Relaxed crystal structures

GaAl5Se6 (C2/m), relaxed in r2SCAN+rVV10:
{"group": "C2/m", "cell": {"a": 6.492, "b": 11.243, "c": 16.415, "beta": 90}, "sites": [["Ga", "4i", 0.3333, 0, 0.1784], ["Al", "8j", 0.3332, 0.3333, 0.1693], ["Al", "4i", 0.3333, 0, 0.3308], ["Al", "8j", 0.3334, 0.3333, 0.326], ["Se", "4i", 0.6632, 0, 0.1022], ["Se", "8j", 0.6682, 0.335, 0.1022], ["Se", "4i", 0.668, 0, 0.3971], ["Se", "8j", 0.6661, 0.3327, 0.3972]]}

ScGaHfSe4 (P21/m), relaxed in r2SCAN+rVV10:
{"group": "P2_1/m", "cell": {"a": 6.632, "b": 3.815, "c": 13.652, "beta": 99.31}, "sites": [["Ga", "2e", 0.2582, 0.25, 0.0212], ["Sc", "2e", 0.6777, 0.25, 0.2765], ["Hf", "2e", 0.1722, 0.75, 0.278], ["Se", "2e", 0.9725, 0.25, 0.1559], ["Se", "2e", 0.4636, 0.75, 0.155], ["Se", "2e", 0.3758, 0.25, 0.3849], ["Se", "2e", 0.8813, 0.75, 0.3843]]}

GaHfSe3 (R-3), relaxed in r2SCAN+rVV10:
{"group": "R-3", "cell": {"a": 6.678, "c": 19.137}, "sites": [["Hf", "6c", 0, 0, 0.3341], ["Ga", "6c", 0, 0, 0.0615], ["Se", "18f", -0.0014, 0.3602, 0.0853]]}

GaHfSe3 (P-3m1), relaxed in r2SCAN+rVV10:
{"group": "P-3m1", "cell": {"a": 3.757, "c": 20.368}, "sites": [["Ga", "2c", 0, 0, 0.0595], ["Hf", "2c", 0, 0, 0.3477], ["Se", "2d", "1/3", "2/3", 0.1162], ["Se", "2d", "2/3", "1/3", 0.2713], ["Se", "2d", "1/3", "2/3", 0.4241]]}

GaHfSe3 (P-3m1), relaxed in r2SCANh:
{"group": "P-3m1", "cell": {"a": 3.778, "c": 21.173}, "sites": [["Ga", "2c", 0, 0, 0.0574], ["Hf", "2c", 0, 0, 0.3476], ["Se", "2d", "1/3", "2/3", 0.1113], ["Se", "2d", "2/3", "1/3", 0.2745], ["Se", "2d", "1/3", "2/3", 0.4207]]}

ThSe2 (P-3m1), relaxed in r2SCAN+rVV10:
{"group": "P-3m1", "cell": {"a": 4.327, "c": 6.158}, "sites": [["Th", "1a", 0, 0, 0], ["Se", "2d", "1/3", "2/3", 0.2445]]}

ThSe2 (Pnma), relaxed in r2SCAN+rVV10:
{"group": "Pnma", "cell": {"a": 7.6, "b": 4.427, "c": 9.075}, "sites": [["Th", "4c", 0.2483, 0.25, 0.1214], ["Se", "4c", 0.8597, 0.25, 0.0701], ["Se", "4c", 0.471, 0.25, 0.8355]]}

InGaHf2Se6 (P3m1), relaxed in r2SCAN+rVV10:
{"group": "P3m1", "cell": {"a": 3.798, "c": 20.67}, "sites": [["Ga", "1a", 0, 0, 0.0693], ["In", "1a", 0, 0, 0.9431], ["Hf", "1a", 0, 0, 0.3512], ["Hf", "1a", 0, 0, 0.6498], ["Se", "1b", "1/3", "2/3", 0.1246], ["Se", "1c", "2/3", "1/3", 0.2767], ["Se", "1b", "1/3", "2/3", 0.4256], ["Se", "1c", "2/3", "1/3", 0.5752], ["Se", "1b", "1/3", "2/3", 0.7242], ["Se", "1c", "2/3", "1/3", 0.8758]]}

InGa2Hf3Se9 (P-31m), relaxed in r2SCAN+rVV10:
{"group": "P-31m", "cell": {"a": 6.566, "c": 20.549}, "sites": [["In", "2e", 0, 0, 0.066], ["Ga", "4h", "1/3", "2/3", 0.0598], ["Hf", "2e", 0, 0, 0.3499], ["Hf", "4h", "1/3", "2/3", 0.3496], ["Se", "6k", 0.3595, 0, 0.1206], ["Se", "6k", 0.6673, 0, 0.2746], ["Se", "6k", 0.3338, 0, 0.4247]]}

GaHfSe3 (P63/mmc), relaxed in r2SCAN+rVV10:
{"group": "P6_3/mmc", "cell": {"a": 3.754, "c": 40.769}, "sites": [["Ga", "4e", 0, 0, 0.2202], ["Hf", "4e", 0, 0, 0.0761], ["Se", "4f", "1/3", "2/3", 0.1918], ["Se", "4f", "2/3", "1/3", 0.1143], ["Se", "4f", "1/3", "2/3", 0.0379]]}

GaHfSe3 (C2/m), relaxed in r2SCAN+rVV10:
{"group": "C2/m", "cell": {"a": 22.318, "b": 3.756, "c": 6.188, "beta": 84.79}, "sites": [["Ga", "4i", 0.9512, 0, 0.9303], ["Hf", "4i", 0.3236, 0, 0.9853], ["Se", "4i", 0.2232, 0, 0.2551], ["Se", "4i", 0.8699, 0, 0.2289], ["Se", "4i", 0.4243, 0, 0.7038]]}
